Relaxed point defects in LiRbSe (P4/nmm)

Each is one defect in a periodic cell, named by the atoms that it adds and removes. Nearby atoms may have rearranged, and its site needn't be the most stable one. Unless it was free, the lattice is the bulk crystal's, which may come from another functional.

Rb in place of one Se atom (Li16Rb17Se15, charge +2, atomic moments summing to 0.5 μB), loosely relaxed in r2SCAN+rVV10:
48
Lattice="0 9.1512 -7.4438 9.1512 0 -7.4438 -9.1512 0 -7.4438" pbc="T T T"
Rb -1.225 7.928 -19.717
Rb 1.143 5.88 -17.524
Se -1.168 7.983 -16.178
Se 3.46 7.981 -16.175
Se -1.082 3.373 -16.136
Se -5.778 8.07 -16.135
Li 1.143 4.042 -15.208
Li 1.144 8.009 -14.853
Li -3.479 3.47 -14.83
Li -5.683 5.673 -14.831
Li -1.179 5.77 -14.83
Li 3.469 5.766 -14.83
Li -3.382 7.974 -14.83
Li 5.674 7.974 -14.829
Rb 1.145 1.147 -14.281
Se -3.432 5.722 -13.513
Se 5.721 5.721 -13.507
Se 1.144 5.75 -13.509
Rb -5.723 3.429 -12.283
Rb -1.229 3.518 -12.267
Rb 3.514 3.515 -12.273
Rb -5.634 7.924 -12.266
Rb -1.138 8.014 -12.283
Rb 3.428 8.012 -12.285
Rb -3.273 1.143 -10.081
Rb 5.562 1.147 -10.081
Rb 1.147 5.563 -10.081
Rb -3.43 5.722 -9.923
Rb 5.722 5.722 -9.926
Rb 1.145 1.144 -9.747
Se -5.78 3.372 -8.688
Se -1.17 3.46 -8.73
Se 3.459 3.459 -8.733
Se -1.081 8.071 -8.687
Li -5.109 1.143 -7.765
Li 7.399 1.149 -7.765
Li 1.148 7.401 -7.766
Li -1.143 1.145 -7.41
Li 3.433 1.146 -7.409
Li 1.146 3.434 -7.409
Li -3.385 3.469 -7.386
Li -1.178 5.675 -7.386
Se -3.402 1.145 -6.064
Se 1.145 1.147 -6.134
Se 5.692 1.147 -6.065
Se 1.146 5.694 -6.064
Rb -1.14 3.43 -4.841
Rb 1.146 1.146 -2.749

Li in place of one Se atom (Li17Rb16Se15, charge +3), loosely relaxed in r2SCAN+rVV10:
48
Lattice="0 9.1512 -7.4438 9.1512 0 -7.4438 -9.1512 0 -7.4438" pbc="T T T"
Rb -1.208 7.943 -19.742
Rb 1.148 5.768 -17.443
Se -1.169 7.987 -16.222
Se 3.458 7.988 -16.217
Se -0.971 3.26 -16.032
Se -5.919 8.207 -16.013
Li 1.137 3.94 -15.001
Li 1.143 7.996 -14.875
Li -3.495 3.449 -14.814
Li -5.709 5.653 -14.807
Li -1.154 5.783 -14.814
Li 3.436 5.783 -14.813
Li -3.366 8.004 -14.807
Li 5.658 8.01 -14.807
Se -3.433 5.727 -13.522
Se 5.721 5.726 -13.538
Se 1.143 5.774 -13.454
Rb -5.71 3.44 -12.255
Rb -1.212 3.504 -12.304
Rb 3.501 3.502 -12.302
Rb -5.653 7.942 -12.301
Rb -1.141 8.006 -12.255
Rb 3.428 8.008 -12.255
Rb -3.386 1.148 -10.006
Rb 5.678 1.146 -10.002
Rb 1.145 5.68 -10.009
Rb -3.433 5.725 -9.898
Rb 5.72 5.724 -9.905
Rb 1.144 1.146 -9.846
Se -1.165 3.459 -8.773
Se 3.456 3.461 -8.781
Se -5.903 3.247 -8.577
Se -0.936 8.215 -8.564
Li -7.993 1.045 -7.934
Li -5.184 1.151 -7.554
Li 7.482 1.164 -7.554
Li 1.15 7.45 -7.55
Li -1.155 1.145 -7.431
Li 3.446 1.149 -7.432
Li -3.369 3.441 -7.37
Li 1.148 3.446 -7.43
Li -1.146 5.656 -7.364
Se 1.146 1.146 -6.281
Se -3.369 1.146 -5.999
Se 5.662 1.15 -6.003
Se 1.147 5.65 -5.99
Rb -1.154 3.44 -4.815
Rb 1.139 1.187 -3.06

Li in place of one Se atom (Li17Rb16Se15, charge -1, atomic moments summing to 0.8 μB), relaxed in r2SCAN+rVV10:
48
Lattice="0 9.1512 -7.4438 9.1512 0 -7.4438 -9.1512 0 -7.4438" pbc="T T T"
Rb -1.124 8.035 -19.804
Rb 1.149 5.797 -17.495
Se -1.189 3.477 -16.383
Se -5.674 7.965 -16.384
Se -1.165 7.986 -16.206
Se 3.458 7.982 -16.143
Li 1.055 3.484 -15.004
Li -1.166 5.707 -14.931
Li 3.422 5.7 -14.893
Li -3.445 7.988 -14.931
Li 1.134 7.985 -14.873
Li 5.738 8.02 -14.892
Se -3.432 5.722 -13.599
Se 1.121 5.729 -13.592
Se 5.719 5.722 -13.557
Li 1.144 1.146 -13.221
Rb -5.712 3.443 -12.363
Rb 3.409 3.41 -12.36
Rb -1.152 8 -12.364
Rb 3.43 8.01 -12.411
Rb -1.258 3.545 -12.247
Rb -5.608 7.898 -12.246
Rb 5.643 1.141 -10.052
Rb -3.353 1.151 -10.052
Rb 1.14 5.645 -10.052
Rb 5.72 5.72 -10.068
Rb -3.431 5.722 -9.971
Rb 1.145 1.146 -9.719
Se -5.715 3.437 -8.832
Se 3.452 3.456 -8.763
Se -1.149 8.005 -8.832
Se -1.169 3.461 -8.698
Li -5.667 1.057 -7.555
Li 7.954 1.234 -7.555
Li 1.232 7.96 -7.56
Li 5.731 3.455 -7.487
Li 3.454 5.735 -7.488
Li -1.165 1.137 -7.429
Li 3.453 1.156 -7.429
Li -3.452 3.423 -7.448
Li 1.153 3.458 -7.427
Li -1.134 5.743 -7.448
Se -3.418 1.124 -6.148
Se 1.143 1.146 -6.096
Se 5.704 1.169 -6.147
Se 1.166 5.716 -6.147
Rb -1.142 3.435 -4.966
Rb 1.144 1.146 -2.561

Li in place of one Se atom (Li17Rb16Se15, charge +2, atomic moments summing to 0.3 μB), loosely relaxed in r2SCAN+rVV10:
48
Lattice="0 9.1512 -7.4438 9.1512 0 -7.4438 -9.1512 0 -7.4438" pbc="T T T"
Rb -1.155 7.997 -19.771
Rb 1.146 5.763 -17.438
Se -1.167 7.997 -16.225
Se 3.455 7.995 -16.218
Se -1.036 3.327 -16.103
Se -5.879 8.166 -16.064
Li 1.133 3.832 -14.961
Li 1.142 8.012 -14.881
Li -3.482 3.456 -14.832
Li -5.704 5.668 -14.818
Li -1.158 5.768 -14.833
Li 3.44 5.766 -14.827
Li -3.383 8.003 -14.819
Li 5.676 8.009 -14.817
Se -3.433 5.729 -13.514
Se 5.72 5.729 -13.517
Se 1.141 5.779 -13.487
Rb -5.708 3.436 -12.264
Rb 3.448 3.45 -12.333
Rb -1.163 3.455 -12.324
Rb -5.703 7.995 -12.315
Rb -1.139 8.007 -12.266
Rb 3.428 8.009 -12.274
Rb 5.683 1.147 -10.003
Rb -3.391 1.15 -10.009
Rb 1.143 5.682 -10.021
Rb 1.145 1.147 -9.913
Rb -3.428 5.729 -9.919
Rb 5.717 5.731 -9.938
Se -1.16 3.459 -8.778
Se 3.446 3.46 -8.784
Se -5.838 3.312 -8.639
Se -0.981 8.166 -8.61
Li -7.982 0.99 -7.56
Li -5.259 1.164 -7.519
Li 7.568 1.18 -7.517
Li 1.149 7.495 -7.523
Li -1.14 1.147 -7.436
Li 3.43 1.152 -7.437
Li 1.147 3.429 -7.434
Li -3.382 3.451 -7.382
Li -1.155 5.67 -7.372
Se 1.145 1.145 -6.216
Se -3.358 1.147 -6.026
Se 5.652 1.153 -6.032
Se 1.148 5.635 -6.012
Rb -1.154 3.437 -4.828
Rb 1.138 1.192 -2.911

Li in place of one Se atom (Li17Rb16Se15, charge -2, atomic moments summing to 1.3 μB), relaxed in r2SCAN+rVV10:
48
Lattice="0 9.1512 -7.4438 9.1512 0 -7.4438 -9.1512 0 -7.4438" pbc="T T T"
Rb -1.213 7.941 -19.734
Rb 1.143 5.803 -17.5
Se -1.174 3.463 -16.35
Se -5.689 7.978 -16.352
Se -1.174 7.979 -16.159
Se 3.458 7.984 -16.167
Li 1.157 3.439 -14.934
Li -1.142 5.697 -14.911
Li 3.431 5.702 -14.927
Li -3.458 8.012 -14.911
Li 1.139 8.002 -14.89
Li 5.739 8.011 -14.926
Se -3.433 5.723 -13.601
Se 5.719 5.722 -13.599
Se 1.149 5.773 -13.612
Li 1.142 1.148 -13.12
Rb -5.707 3.446 -12.393
Rb -1.158 7.997 -12.395
Rb 3.436 8.006 -12.407
Rb -1.182 3.474 -12.293
Rb 3.497 3.504 -12.29
Rb -5.684 7.972 -12.294
Rb -3.35 1.146 -10.058
Rb 5.641 1.147 -10.057
Rb 1.146 5.639 -10.057
Rb -3.431 5.721 -10.04
Rb 5.721 5.72 -10.026
Rb 1.143 1.145 -9.784
Se -5.693 3.46 -8.896
Se -1.171 7.981 -8.896
Se -1.17 3.458 -8.721
Se 3.463 3.462 -8.715
Li 8.002 1.132 -7.49
Li -5.716 1.159 -7.492
Li -3.453 3.432 -7.481
Li 5.745 3.431 -7.466
Li -1.142 5.741 -7.482
Li 3.43 5.746 -7.468
Li 1.13 8.005 -7.49
Li -1.153 1.141 -7.445
Li 3.44 1.151 -7.446
Li 1.148 3.441 -7.445
Se 5.67 1.141 -6.166
Se -3.384 1.152 -6.166
Se 1.139 5.671 -6.168
Se 1.143 1.146 -6.102
Rb -1.148 3.439 -4.963
Rb 1.144 1.146 -2.537
